Relaxed point defects in GeO2 (P41212)

Each is one defect in a periodic cell, named by the atoms that it adds and removes. Nearby atoms may have rearranged, and its site needn't be the most stable one. Unless it was free, the lattice is the bulk crystal's, which may come from another functional.

Ga in place of one Ge atom (GaGe15O32, charge +1), loosely relaxed in r2SCAN:
48
Lattice="-9.9633 0 0 0 -9.9633 0 -4.9817 -4.9817 7.1137" pbc="T T T"
Ge -9.079 -4.212 0.052
O -3.805 -5.834 0.221
O -8.823 -5.933 0.327
O -4.13 -0.896 0.267
Ga -8.866 -9.352 0.43
O -9.198 -1.106 0.547
O -3.791 -8.341 1.477
O -3.592 -3.356 1.518
O -8.527 -3.573 1.614
Ge -3.338 -6.651 1.711
Ge -3.495 -1.616 1.749
O -8.407 -8.334 1.778
Ge -8.269 -6.587 1.873
O -1.81 -11.096 1.974
O -1.591 -6.538 1.987
Ge -8.524 -1.863 1.995
O -6.883 -11.182 2.139
O -6.553 -6.255 2.088
O -4.289 -11.092 3.241
O -4.009 -6.108 3.246
O -9.12 -6.04 3.325
O -9.397 -11.451 3.488
Ge -11.041 -10.799 3.545
Ge -5.959 -10.638 3.533
Ge -10.867 -5.911 3.488
Ge -5.713 -5.812 3.557
O -11.308 -4.186 3.656
O -5.912 -4.051 3.721
O -11.043 -9.085 3.905
O -6.061 -8.927 3.883
O -11.871 -11.612 4.898
O -6.486 -11.463 5.019
O -11.398 -6.576 5.033
Ge -11.706 -13.325 5.138
O -6.211 -6.479 5.116
Ge -6.309 -13.186 5.187
Ge -11.596 -8.294 5.388
Ge -6.541 -8.194 5.42
O -13.44 -4.085 5.596
O -13.301 -8.613 5.687
O -8.268 -8.452 5.664
O -7.739 -13.801 5.952
O -4.647 -13.219 6.148
O -10.723 -13.731 6.524
O -10.784 -8.823 6.852
O -5.806 -8.834 6.892
Ge -9.072 -14.117 7.057
Ge -9.058 -9.085 7.107

Ga in place of one Ge atom (GaGe15O32, charge +2, atomic moments summing to 0.8 μB), loosely relaxed in r2SCAN:
48
Lattice="-9.9633 0 0 0 -9.9633 0 -4.9817 -4.9817 7.1137" pbc="T T T"
Ga -8.001 -9.35 0.043
Ge -4.109 -4.064 0.039
O -8.507 -1.096 0.118
O -8.822 -6.016 0.207
Ge -4.453 -9.125 0.34
O -3.956 -5.808 0.318
O -4.109 -0.842 0.499
O -8.411 -3.577 1.446
O -8.388 -8.472 1.535
O -3.513 -3.356 1.55
O -3.901 -8.213 1.691
Ge -8.266 -6.74 1.723
Ge -8.215 -1.85 1.678
Ge -3.493 -6.465 1.882
O -1.75 -11.058 2.05
O -6.56 -6.37 2.039
Ge -3.416 -1.655 1.953
O -6.582 -11.243 2.092
O -1.743 -6.39 2.056
O -9.146 -11.415 3.156
O -9.079 -6.237 3.21
Ge -10.721 -10.648 3.439
O -4.21 -5.824 3.358
O -4.199 -11.23 3.485
Ge -10.779 -5.924 3.472
Ge -5.897 -10.762 3.642
Ge -5.965 -5.798 3.583
O -10.889 -4.138 3.683
O -6.586 -4.121 3.77
O -10.83 -8.957 3.861
O -6.048 -9.04 3.909
Ge -10.447 -13.138 5.037
O -11.091 -11.534 4.975
O -11.372 -6.527 5.018
O -6.678 -11.524 5.069
O -6.382 -6.533 5.125
Ge -6.939 -13.227 5.223
Ge -11.535 -8.261 5.348
Ge -6.557 -8.271 5.422
O -13.211 -8.768 5.521
O -8.273 -8.562 5.679
O -8.696 -13.49 5.811
O -4.475 -13.632 5.894
O -5.654 -13.837 6.527
O -11.073 -13.831 6.641
O -5.721 -8.852 6.853
O -10.789 -8.671 6.887
Ge -13.975 -9.26 7.039
